Relaxed crystal structures

Li(H2Se)(SeH) (C2/m), relaxed in r2SCAN+rVV10:
{"group": "C2/m", "cell": {"a": 9.983, "b": 10.942, "c": 4.49, "beta": 109.74}, "sites": [["Li", "4g", 0, 0.1396, 0], ["H", "4i", 0.2574, 0, 0.8909], ["H", "8j", 0.116, 0.3477, 0.6083], ["Se", "4h", 0, 0.2525, 0.5], ["Se", "4i", 0.2187, 0, 0.1791]]}

C5H4 (C2/m), relaxed in r2SCAN+rVV10:
{"group": "C2/m", "cell": {"a": 22.345, "b": 2.53, "c": 3.692, "beta": 96.15}, "sites": [["C", "4i", 0.25, 0, 0.1222], ["C", "4i", 0.3049, 0, 0.4174], ["C", "4i", 0.8048, 0, 0.6537], ["C", "4i", 0.4737, 0, 0.1167], ["C", "4i", 0.9737, 0, 0.3493], ["H", "4i", 0.3468, 0, 0.2875], ["H", "4i", 0.8467, 0, 0.8384], ["H", "4i", 0.4316, 0, 0.9333], ["H", "4i", 0.9316, 0, 0.4776]]}

Si7PH7 (Pm), relaxed in r2SCAN+rVV10:
{"group": "Pm", "cell": {"a": 13.066, "b": 3.774, "c": 5, "beta": 90.26}, "sites": [["P", "1a", 0, 0, 0.603], ["Si", "1b", 0.0697, 0.5, 0.405], ["Si", "1b", 0.2427, 0.5, 0.5265], ["Si", "1a", 0.3294, 0, 0.379], ["Si", "1a", 0.4994, 0, 0.5296], ["Si", "1b", 0.5871, 0.5, 0.3855], ["Si", "1b", 0.7564, 0.5, 0.5417], ["Si", "1a", 0.8452, 0, 0.402], ["H", "1b", 0.0552, 0.5, 0.1095], ["H", "1b", 0.2445, 0.5, 0.8248], ["H", "1a", 0.3298, 0, 0.0811], ["H", "1a", 0.4987, 0, 0.8276], ["H", "1b", 0.5876, 0.5, 0.0876], ["H", "1b", 0.754, 0.5, 0.8397], ["H", "1a", 0.8513, 0, 0.1045]]}

Si7PH7 (P1), relaxed in r2SCAN+rVV10:
{"group": "P1", "cell": {"a": 5.067, "b": 7.573, "c": 6.215, "alpha": 72.21, "beta": 90.29, "gamma": 90.05}, "sites": [["P", "1a", 0.353, 0.9581, 0.6675], ["Si", "1a", 0.3772, 0.4626, 0.6444], ["Si", "1a", 0.6288, 0.2037, 0.6317], ["Si", "1a", 0.6274, 0.7274, 0.6383], ["Si", "1a", 0.1619, 0.0436, 0.3206], ["Si", "1a", 0.1344, 0.5483, 0.3073], ["Si", "1a", 0.8839, 0.2927, 0.3025], ["Si", "1a", 0.8815, 0.803, 0.3088], ["H", "1a", 0.1879, 0.4113, 0.8369], ["H", "1a", 0.8156, 0.1458, 0.8265], ["H", "1a", 0.8085, 0.6865, 0.8372], ["H", "1a", 0.3562, 0.0889, 0.1324], ["H", "1a", 0.327, 0.5987, 0.1173], ["H", "1a", 0.71, 0.3333, 0.0991], ["H", "1a", 0.7009, 0.8626, 0.1102]]}

Si7PH7 (Pm), relaxed in r2SCAN+rVV10:
{"group": "Pm", "cell": {"a": 6.525, "b": 7.54, "c": 5.003, "beta": 90}, "sites": [["P", "1a", 0, 0, 0.61], ["Si", "1b", -0.0006, 0.5, 0.5448], ["Si", "2c", 0.1571, 0.2331, 0.4065], ["Si", "2c", 0.499, 0.2425, 0.5485], ["Si", "1a", 0.6909, 0, 0.4058], ["Si", "1b", 0.6585, 0.5, 0.4031], ["H", "1b", 0.0016, 0.5, 0.8431], ["H", "2c", 0.1492, 0.2224, 0.1093], ["H", "2c", 0.4976, 0.2416, 0.8465], ["H", "1a", 0.704, 0, 0.1086], ["H", "1b", 0.6591, 0.5, 0.1051]]}

Si7AsH7 (Pm), relaxed in r2SCAN+rVV10:
{"group": "Pm", "cell": {"a": 6.588, "b": 7.611, "c": 5.024, "beta": 89.99}, "sites": [["As", "1a", 0, 0, 0.635], ["Si", "1b", 0, 0.5, 0.5448], ["Si", "2c", 0.1598, 0.2383, 0.4091], ["Si", "2c", 0.4991, 0.2456, 0.5473], ["Si", "1a", 0.6829, 0, 0.41], ["Si", "1b", 0.6619, 0.5, 0.4031], ["H", "1b", 0.0019, 0.5, 0.842], ["H", "2c", 0.1495, 0.2236, 0.1138], ["H", "2c", 0.4976, 0.2457, 0.8443], ["H", "1a", 0.7015, 0, 0.1146], ["H", "1b", 0.6627, 0.5, 0.1064]]}

Si7AsH7 (P1), relaxed in r2SCAN+rVV10:
{"group": "P1", "cell": {"a": 5.076, "b": 7.651, "c": 6.226, "alpha": 72.13, "beta": 89.01, "gamma": 90.02}, "sites": [["As", "1a", 0.353, 0.9581, 0.6675], ["Si", "1a", 0.3909, 0.468, 0.6255], ["Si", "1a", 0.6445, 0.2134, 0.6158], ["Si", "1a", 0.6445, 0.7272, 0.6186], ["Si", "1a", 0.1733, 0.0496, 0.2994], ["Si", "1a", 0.155, 0.5522, 0.2896], ["Si", "1a", 0.9021, 0.2993, 0.2842], ["Si", "1a", 0.9018, 0.8071, 0.2863], ["H", "1a", 0.1996, 0.418, 0.8198], ["H", "1a", 0.8282, 0.1603, 0.8091], ["H", "1a", 0.8249, 0.6831, 0.8144], ["H", "1a", 0.3797, 0.0952, 0.1172], ["H", "1a", 0.3533, 0.5997, 0.1004], ["H", "1a", 0.7289, 0.3434, 0.084], ["H", "1a", 0.7241, 0.862, 0.0894]]}

Si7AsH7 (P1), relaxed in r2SCAN+rVV10:
{"group": "P1", "cell": {"a": 6.35, "b": 7.651, "c": 6.227, "alpha": 72.12, "beta": 78.1, "gamma": 52.96}, "sites": [["As", "1a", 0.353, 0.7816, 0.6675], ["Si", "1a", 0.3947, 0.2697, 0.6241], ["Si", "1a", 0.6486, 0.8883, 0.6146], ["Si", "1a", 0.645, 0.4042, 0.6185], ["Si", "1a", 0.1712, 0.9634, 0.3018], ["Si", "1a", 0.1696, 0.4672, 0.2841], ["Si", "1a", 0.9097, 0.8479, 0.2817], ["Si", "1a", 0.9058, 0.3497, 0.2864], ["H", "1a", 0.198, 0.3175, 0.816], ["H", "1a", 0.8291, 0.7432, 0.8089], ["H", "1a", 0.8249, 0.2718, 0.8127], ["H", "1a", 0.3801, 0.9071, 0.1191], ["H", "1a", 0.3703, 0.4112, 0.0955], ["H", "1a", 0.7369, 0.9917, 0.0829], ["H", "1a", 0.7301, 0.4794, 0.0894]]}

Si7AsH7 (Pm), relaxed in r2SCAN+rVV10:
{"group": "Pm", "cell": {"a": 6.302, "b": 7.652, "c": 4.871, "beta": 108.76}, "sites": [["As", "1a", 0.229, 0, 0.658], ["Si", "1b", 0.1955, 0.5, 0.5913], ["Si", "1a", 0.835, 0, 0.5821], ["Si", "1b", 0.821, 0.5, 0.5827], ["Si", "2c", 0.2691, 0.2426, 0.3716], ["Si", "2c", 0.639, 0.2475, 0.3553], ["H", "1b", 0.3446, 0.5, 0.8995], ["H", "1a", 0.8221, 0, 0.8825], ["H", "1b", 0.8151, 0.5, 0.8863], ["H", "2c", 0.1058, 0.24, 0.072], ["H", "2c", 0.6353, 0.2498, 0.0483]]}
